Relaxed structures from a DFT study of S on As's site in InGaAs2 (P-4m2); In and Ga in alternate (001) planes (the real alloy is mostly random)

They can include metastable forms, forms that only their symmetry keeps from distorting, and reference structures, such as a clean host or a free molecule. Many lattices were held, and may come from another functional. Learned potentials proposed many of the starting structures, and made any amorphous part.

A supercell with the defect (107 As, 54 Ga, 54 In and 1 S atoms, charge +1), relaxed in r2SCAN:
216
Lattice="12.459 -12.459 0 12.459 12.459 0 0 0 17.7673" pbc="T T T"
In 12.477 -8.316 -0.001
In 16.616 -4.15 0
In 4.135 -4.136 0
In 12.478 -4.136 0
In 20.765 -4.144 0.001
In 16.594 4.142 -0.001
In 4.157 4.157 0.001
In 8.306 4.151 0.002
In 12.455 4.157 0.001
In 12.455 8.309 0
As 12.466 -10.385 1.607
S 8.306 -6.228 1.614
As 12.448 -6.227 1.591
As 16.603 -6.226 1.608
As 4.146 -2.067 1.607
As 8.306 -2.097 1.624
As 12.466 -2.067 1.607
As 16.613 -2.074 1.608
As 20.765 -2.06 1.606
As 4.154 2.081 1.609
As 8.306 2.066 1.607
As 12.458 2.081 1.609
As 16.605 2.073 1.607
As 20.765 2.102 1.622
As 8.306 6.233 1.607
As 12.468 6.233 1.608
As 16.622 6.232 1.591
As 12.458 10.385 1.608
Ga 10.396 -10.391 2.958
Ga 10.418 -6.23 2.988
Ga 14.532 -6.231 2.97
Ga 6.216 -2.07 2.96
Ga 10.396 -2.07 2.96
Ga 14.541 -2.075 2.963
Ga 18.689 -2.077 2.959
Ga 2.082 2.072 2.963
Ga 6.23 2.074 2.96
Ga 10.382 2.074 2.96
Ga 14.53 2.072 2.963
Ga 18.675 2.068 2.958
Ga 6.227 6.228 2.961
Ga 10.385 6.228 2.961
Ga 14.539 6.228 2.97
Ga 18.652 6.229 2.989
Ga 10.382 10.382 2.959
Ga 14.53 10.384 2.963
As 10.362 -8.307 4.306
As 14.534 -8.308 4.315
As 6.25 -4.153 4.308
As 10.362 -4.153 4.308
As 14.535 -4.153 4.314
As 18.688 -4.152 4.314
As 2.076 -0.001 4.317
As 6.23 -0.002 4.317
As 10.382 -0.002 4.317
As 14.535 -0.001 4.318
As 18.689 0.001 4.316
As 22.841 0.001 4.316
As 6.229 4.151 4.314
As 10.382 4.151 4.314
As 14.537 4.151 4.315
As 18.709 4.152 4.306
As 10.382 8.307 4.314
As 14.536 8.306 4.314
In 12.46 -12.455 5.923
In 8.306 -8.301 5.945
In 12.458 -8.292 5.916
In 8.306 -4.15 5.946
In 12.46 -4.16 5.917
In 20.765 -4.15 5.923
In 16.614 -4.15 5.924
In 4.152 0.004 5.925
In 8.306 0.007 5.925
In 12.46 0.004 5.925
In 16.611 0.004 5.923
In 20.765 0.002 5.923
In 4.155 4.157 5.924
In 8.306 4.158 5.923
In 12.457 4.157 5.924
In 16.612 4.167 5.916
In 12.457 8.309 5.924
In 16.611 8.299 5.917
As 12.454 -10.373 7.522
As 8.306 -6.226 7.542
As 12.457 -6.226 7.532
As 16.613 -6.226 7.53
As 4.158 -2.079 7.523
As 8.306 -2.067 7.534
As 12.453 -2.079 7.523
As 16.612 -2.072 7.529
As 20.765 -2.073 7.53
As 4.153 2.08 7.53
As 8.306 2.081 7.531
As 12.459 2.08 7.53
As 16.617 2.086 7.522
As 20.765 2.075 7.533
As 8.306 6.233 7.53
As 12.458 6.233 7.53
As 16.614 6.233 7.532
As 12.459 10.387 7.529
Ga 10.384 -10.384 8.884
Ga 10.386 -6.231 8.891
Ga 14.539 -6.231 8.884
Ga 6.228 -2.078 8.885
Ga 10.384 -2.078 8.885
Ga 14.535 -2.08 8.88
Ga 18.688 -2.078 8.884
Ga 2.075 2.077 8.881
Ga 6.229 2.075 8.885
Ga 10.382 2.075 8.885
Ga 14.537 2.077 8.881
Ga 18.686 2.075 8.884
Ga 6.231 6.228 8.884
Ga 10.381 6.228 8.884
Ga 14.532 6.228 8.884
Ga 18.685 6.228 8.891
Ga 10.382 10.381 8.884
Ga 14.536 10.379 8.88
As 10.384 -8.308 10.238
As 14.536 -8.307 10.237
As 6.228 -4.153 10.239
As 10.384 -4.153 10.239
As 14.536 -4.153 10.237
As 18.689 -4.153 10.237
As 2.076 -0.001 10.237
As 6.229 -0.002 10.239
As 10.383 -0.002 10.239
As 14.536 -0.001 10.237
As 18.688 0.001 10.237
As 22.842 0.001 10.237
As 6.23 4.152 10.237
As 10.382 4.152 10.238
As 14.535 4.152 10.237
As 18.687 4.151 10.239
As 10.382 8.306 10.237
As 14.535 8.306 10.237
In 12.457 -12.453 11.847
In 8.306 -8.305 11.84
In 12.46 -8.304 11.844
In 4.152 -4.149 11.844
In 8.306 -4.148 11.841
In 12.46 -4.149 11.844
In 16.613 -4.149 11.844
In 4.154 0 11.848
In 8.306 0.004 11.846
In 12.458 0 11.848
In 16.614 0.006 11.847
In 20.765 0.002 11.844
In 4.154 4.155 11.845
In 8.306 4.157 11.844
In 12.458 4.155 11.845
In 16.611 4.155 11.844
In 8.306 8.309 11.844
In 12.458 8.31 11.844
As 8.306 -6.227 13.447
As 12.453 -10.374 13.46
As 12.46 -6.226 13.451
As 16.613 -6.226 13.452
As 4.159 -2.079 13.46
As 8.306 -2.076 13.455
As 12.453 -2.079 13.46
As 16.611 -2.071 13.453
As 20.765 -2.073 13.452
As 4.153 2.078 13.453
As 8.306 2.079 13.453
As 12.459 2.078 13.454
As 16.618 2.085 13.46
As 20.765 2.082 13.454
As 8.306 6.233 13.453
As 12.458 6.233 13.452
As 16.611 6.233 13.451
As 12.459 10.387 13.453
Ga 6.23 -6.232 14.792
Ga 10.382 -6.232 14.792
Ga 14.538 -6.232 14.804
Ga 2.077 -2.078 14.805
Ga 6.238 -2.078 14.813
Ga 10.374 -2.077 14.813
Ga 14.535 -2.078 14.805
Ga 18.689 -2.079 14.805
Ga 2.076 2.073 14.805
Ga 6.23 2.075 14.805
Ga 10.382 2.075 14.805
Ga 14.536 2.073 14.805
Ga 18.697 2.073 14.812
Ga 22.833 2.073 14.812
Ga 6.231 6.227 14.806
Ga 10.381 6.227 14.806
Ga 14.533 6.227 14.804
Ga 10.382 10.38 14.805
As 10.39 -8.288 16.172
As 14.542 -8.307 16.157
As 6.221 -4.175 16.173
As 10.391 -4.175 16.172
As 14.542 -4.155 16.157
As 18.69 -4.154 16.16
As 2.076 -0.001 16.159
As 6.229 -0.003 16.164
As 10.383 -0.003 16.164
As 14.535 -0.001 16.158
As 18.688 0 16.163
As 22.842 0 16.163
As 6.231 4.151 16.161
As 10.381 4.151 16.161
As 14.529 4.152 16.157
As 18.681 4.171 16.172
As 10.381 8.306 16.16
As 14.529 8.304 16.157
In 8.306 -4.129 17.752
In 0.002 -0.003 17.765
In 4.15 0.01 17.765
In 8.306 -0.013 17.765
In 12.462 0.01 17.765
In 16.61 -0.003 17.765
In 20.765 0.018 17.764
In 20.765 4.138 17.753
